Relaxed structures from a DFT study of atomic S adsorbed on bare RuAl(110)

They can include metastable forms and reference structures, such as a clean host or a free molecule. Learned potentials proposed many of the starting structures, and made any amorphous part.

A slab (Al32Ru32S), relaxed in rev-vdW-DF2 with the first 32 atoms held:
65
Lattice="11.9714 0 0 -5.9857 8.465 0 0 0 23.1242" pbc="T T F"
Al 1.496 0 5.027
Al 4.489 0 5.027
Al 7.482 0 5.027
Al 10.475 0 5.027
Ru 0 2.116 5.027
Ru 2.993 2.116 5.027
Ru 5.986 2.116 5.027
Ru 8.978 2.116 5.027
Al -1.496 4.233 5.027
Al 1.496 4.233 5.027
Al 4.489 4.233 5.027
Al 7.482 4.233 5.027
Ru -2.993 6.349 5.027
Ru 0 6.349 5.027
Ru 2.993 6.349 5.027
Ru 5.986 6.349 5.027
Ru 0 0 7.143
Ru 2.993 0 7.143
Ru 5.986 0 7.143
Ru 8.978 0 7.143
Al -1.496 2.116 7.143
Al 1.496 2.116 7.143
Al 4.489 2.116 7.143
Al 7.482 2.116 7.143
Ru -2.993 4.233 7.143
Ru 0 4.233 7.143
Ru 2.993 4.233 7.143
Ru 5.986 4.233 7.143
Al -4.489 6.349 7.143
Al -1.496 6.349 7.143
Al 1.496 6.349 7.143
Al 4.489 6.349 7.143
Al 4.51 0.001 9.204
Al 10.456 0.001 9.205
Ru 5.99 2.119 9.236
Ru 8.974 2.119 9.236
Al -1.498 4.23 9.228
Al 1.496 4.231 9.228
Al 4.491 4.23 9.228
Al 7.482 4.231 9.22
Ru 0.003 6.345 9.238
Ru 2.99 6.345 9.238
Ru -2.991 6.359 9.246
Ru 5.983 6.359 9.247
Al 1.497 8.464 9.244
Ru 0.002 2.1 9.267
Ru 2.99 2.099 9.267
Al -4.49 8.46 9.272
Ru 5.934 0.003 11.326
Ru 9.03 0.003 11.326
Ru 6.001 4.23 11.318
Ru 8.963 4.231 11.319
Ru -0.002 4.291 11.322
Ru 2.995 4.29 11.322
Al 7.482 6.318 11.342
Al 7.482 2.077 11.383
Al -1.509 2.16 11.361
Al 1.496 2.238 11.377
Al 4.501 2.16 11.36
Al -1.524 6.34 11.38
Al 4.517 6.34 11.38
Al 1.496 6.411 11.386
Ru -2.953 8.45 11.409
Ru 5.946 8.45 11.412
S 1.498 0.527 13.022

A slab (Al32Ru32S), relaxed in vdW-DF2 with the first 32 atoms held:
65
Lattice="12.2309 0 0 -6.1155 8.6486 0 0 0 23.6256" pbc="T T F"
Al 1.528 0 5.136
Al 4.586 0 5.136
Al 7.644 0 5.136
Al 10.702 0 5.136
Ru 0 2.162 5.136
Ru 3.058 2.162 5.136
Ru 6.116 2.162 5.136
Ru 9.173 2.162 5.136
Al -1.529 4.324 5.136
Al 1.529 4.324 5.136
Al 4.586 4.324 5.136
Al 7.644 4.324 5.136
Ru -3.058 6.487 5.136
Ru 0 6.487 5.136
Ru 3.058 6.487 5.136
Ru 6.116 6.487 5.136
Ru 0 0 7.298
Ru 3.058 0 7.298
Ru 6.116 0 7.298
Ru 9.173 0 7.298
Al -1.528 2.162 7.298
Al 1.529 2.162 7.298
Al 4.586 2.162 7.298
Al 7.644 2.162 7.298
Ru -3.058 4.324 7.298
Ru 0 4.324 7.298
Ru 3.058 4.324 7.298
Ru 6.116 4.324 7.298
Al -4.586 6.487 7.298
Al -1.528 6.487 7.298
Al 1.529 6.487 7.298
Al 4.586 6.487 7.298
Al 4.602 0.001 9.405
Al 10.688 0.001 9.406
Ru 6.12 2.163 9.431
Ru 9.169 2.163 9.431
Al -1.531 4.321 9.424
Al 1.529 4.328 9.427
Al 4.589 4.321 9.424
Al 7.644 4.319 9.42
Ru -3.058 6.496 9.437
Ru 0.004 6.485 9.431
Ru 3.054 6.485 9.431
Ru 6.115 6.496 9.438
Al 1.529 8.647 9.442
Ru 0.007 2.145 9.475
Ru 3.05 2.144 9.475
Al -4.587 8.64 9.48
Ru 6.061 0 11.572
Ru 9.227 0 11.572
Al 7.644 2.112 11.631
Al -1.539 2.205 11.594
Al 4.596 2.205 11.593
Al 1.528 2.36 11.624
Ru 6.128 4.31 11.566
Ru 9.161 4.311 11.567
Ru -0.016 4.415 11.569
Ru 3.074 4.414 11.569
Al 7.645 6.432 11.565
Al -1.573 6.482 11.617
Al 4.631 6.482 11.617
Al 1.528 6.56 11.634
Ru -3.018 8.612 11.668
Ru 6.076 8.612 11.671
S 1.53 0.73 13.294

A slab (Al32Ru32S), relaxed in RPBE with the first 32 atoms held:
65
Lattice="12.0857 0 0 -6.0428 8.5458 0 0 0 23.345" pbc="T T F"
Al 1.51 0 5.075
Al 4.532 0 5.075
Al 7.554 0 5.075
Al 10.575 0 5.075
Ru 0 2.137 5.075
Ru 3.022 2.137 5.075
Ru 6.043 2.137 5.075
Ru 9.064 2.137 5.075
Al -1.51 4.273 5.075
Al 1.51 4.273 5.075
Al 4.532 4.273 5.075
Al 7.554 4.273 5.075
Ru -3.022 6.41 5.075
Ru 0 6.41 5.075
Ru 3.022 6.41 5.075
Ru 6.043 6.41 5.075
Ru 0 0 7.212
Ru 3.022 0 7.212
Ru 6.043 0 7.212
Ru 9.064 0 7.212
Al -1.51 2.137 7.212
Al 1.51 2.137 7.212
Al 4.532 2.137 7.212
Al 7.554 2.137 7.212
Ru -3.022 4.273 7.212
Ru 0 4.273 7.212
Ru 3.022 4.273 7.212
Ru 6.043 4.273 7.212
Al -4.532 6.41 7.212
Al -1.51 6.41 7.212
Al 1.51 6.41 7.212
Al 4.532 6.41 7.212
Al 4.554 0.001 9.299
Al 10.554 0.001 9.3
Ru 0.003 2.122 9.35
Ru 3.017 2.121 9.35
Ru 6.047 2.14 9.317
Ru 9.06 2.14 9.317
Al -1.512 4.271 9.323
Al 1.51 4.273 9.325
Al 4.533 4.271 9.323
Al 7.554 4.273 9.317
Ru -3.02 6.42 9.329
Ru 0.003 6.405 9.32
Ru 3.019 6.405 9.32
Ru 6.041 6.42 9.33
Al 1.511 8.545 9.338
Al -4.533 8.541 9.365
Ru 5.995 0.004 11.443
Ru 9.112 0.004 11.443
Al -1.527 2.174 11.443
Al 4.548 2.174 11.442
Ru -0.003 4.327 11.441
Ru 3.025 4.326 11.441
Ru 6.055 4.271 11.435
Ru 9.052 4.273 11.436
Al 7.554 6.378 11.428
Al 7.554 2.102 11.464
Al 1.51 2.248 11.469
Al -1.535 6.405 11.461
Al 4.557 6.405 11.461
Al 1.51 6.467 11.466
Ru -2.988 8.534 11.532
Ru 6.009 8.534 11.535
S 1.512 0.537 13.149
